Relaxed surfaces of Ta2NbOs (Fm-3m)

Miller indices refer to the conventional cell with roughly a = 6.4 Å. A slab's termination, or an adsorbate's site, needn't be the most stable one. Unless it was free, the lattice is the bulk crystal's, which may come from another functional.

A (110) slab (4 Nb, 4 Os and 8 Ta atoms), relaxed in RPBE:
16
Lattice="4.5935 0 0 0 6.4962 0 0 0 21.7902" pbc="T T F"
Nb 0 0 7.333
Ta 2.297 1.668 7.515
Ta 2.297 4.829 7.515
Os 0 3.248 7.644
Os 2.297 0 9.694
Ta 0 1.608 9.724
Ta 0 4.889 9.724
Nb 2.297 3.248 9.784
Nb 0 0 12.006
Ta 2.297 1.641 12.067
Os 0 3.248 12.096
Ta 2.297 4.856 12.067
Os 2.297 0 14.146
Ta 0 1.58 14.275
Ta 0 4.916 14.275
Nb 2.297 3.248 14.457

A (110) slab with CO added as an adsorbate (1 C, 8 Nb, 1 O, 8 Os and 16 Ta atoms), relaxed in RPBE with the first 16 atoms held:
34
Lattice="4.5935 6.4962 0 -4.5935 6.4962 0 0 0 21.7902" pbc="T T F"
Nb 0 0 6.083
Nb 0 6.496 6.083
Ta -2.297 4.829 6.265
Ta 2.297 4.829 6.265
Ta -2.297 8.164 6.265
Ta 2.297 8.164 6.265
Os 0 3.248 6.394
Os 0 9.744 6.394
Os -2.297 6.496 8.444
Os 2.297 6.496 8.444
Ta 0 1.608 8.474
Nb -2.297 3.248 8.534
Nb 2.297 3.248 8.534
Ta 0 4.889 8.474
Ta 0 8.104 8.474
Ta 0 11.385 8.474
Nb -0.013 6.533 10.719
Nb 0.002 12.964 10.736
Os -0.006 3.243 10.823
Ta -2.284 4.848 10.817
Ta 2.283 4.853 10.826
Ta -2.322 8.141 10.819
Ta 2.313 8.136 10.822
Os 0.008 9.748 10.882
Os -2.323 6.495 12.893
Os 2.281 6.485 12.88
Ta -0.033 8.071 13.002
Ta -0.001 11.4 13.016
Ta 0.011 1.497 13.116
Ta -0.005 4.992 13.066
Nb -2.212 3.218 13.312
Nb 2.206 3.255 13.259
C -0.099 3.388 14.361
O -0.816 2.426 14.957

A (110) slab with CO added as an adsorbate (1 C, 8 Nb, 1 O, 8 Os and 16 Ta atoms), relaxed in RPBE with the first 16 atoms held:
34
Lattice="4.5935 6.4962 0 -4.5935 6.4962 0 0 0 21.7902" pbc="T T F"
Nb 0 0 6.083
Nb 0 6.496 6.083
Ta -2.297 4.829 6.265
Ta 2.297 4.829 6.265
Ta -2.297 8.164 6.265
Ta 2.297 8.164 6.265
Os 0 3.248 6.394
Os 0 9.744 6.394
Os -2.297 6.496 8.444
Os 2.297 6.496 8.444
Ta 0 1.608 8.474
Nb -2.297 3.248 8.534
Nb 2.297 3.248 8.534
Ta 0 4.889 8.474
Ta 0 8.104 8.474
Ta 0 11.385 8.474
Nb -4.589 6.496 10.74
Nb 0.004 6.497 10.74
Ta -2.293 4.853 10.816
Ta 2.3 4.855 10.816
Ta -2.293 8.137 10.816
Ta 2.301 8.139 10.816
Os 0.005 3.248 10.858
Os -0.014 9.744 10.859
Os -2.294 6.518 12.891
Os 2.299 6.474 12.891
Ta 0.031 8.012 13.012
Ta 0.031 11.476 13.012
Ta 0.001 1.572 13.07
Ta 0.001 4.924 13.07
Nb 2.261 9.744 13.186
Nb -2.269 9.744 13.313
C 0.683 3.248 14.469
O -0.631 3.248 14.706

A (110) slab with CO added as an adsorbate (1 C, 8 Nb, 1 O, 8 Os and 16 Ta atoms), relaxed in RPBE with the first 16 atoms held:
34
Lattice="4.5935 6.4962 0 -4.5935 6.4962 0 0 0 21.7902" pbc="T T F"
Nb 0 0 6.083
Nb 0 6.496 6.083
Ta -2.297 4.829 6.265
Ta 2.297 4.829 6.265
Ta -2.297 8.164 6.265
Ta 2.297 8.164 6.265
Os 0 3.248 6.394
Os 0 9.744 6.394
Os -2.297 6.496 8.444
Os 2.297 6.496 8.444
Ta 0 1.608 8.474
Nb -2.297 3.248 8.534
Nb 2.297 3.248 8.534
Ta 0 4.889 8.474
Ta 0 8.104 8.474
Ta 0 11.385 8.474
Nb 0 6.524 10.719
Nb 0 12.97 10.731
Os 0 3.245 10.831
Ta -2.284 4.854 10.82
Ta 2.284 4.854 10.82
Ta -2.314 8.14 10.827
Ta 2.314 8.14 10.827
Os 0 9.742 10.863
Os -2.306 6.507 12.892
Os 2.306 6.507 12.892
Ta 0 8.039 13.005
Ta 0 11.413 13.003
Ta 0 1.52 13.139
Ta 0 4.922 13.087
Nb -2.288 3.265 13.249
Nb 2.288 3.265 13.249
C 0 3.389 14.431
O 0 2.325 15.175
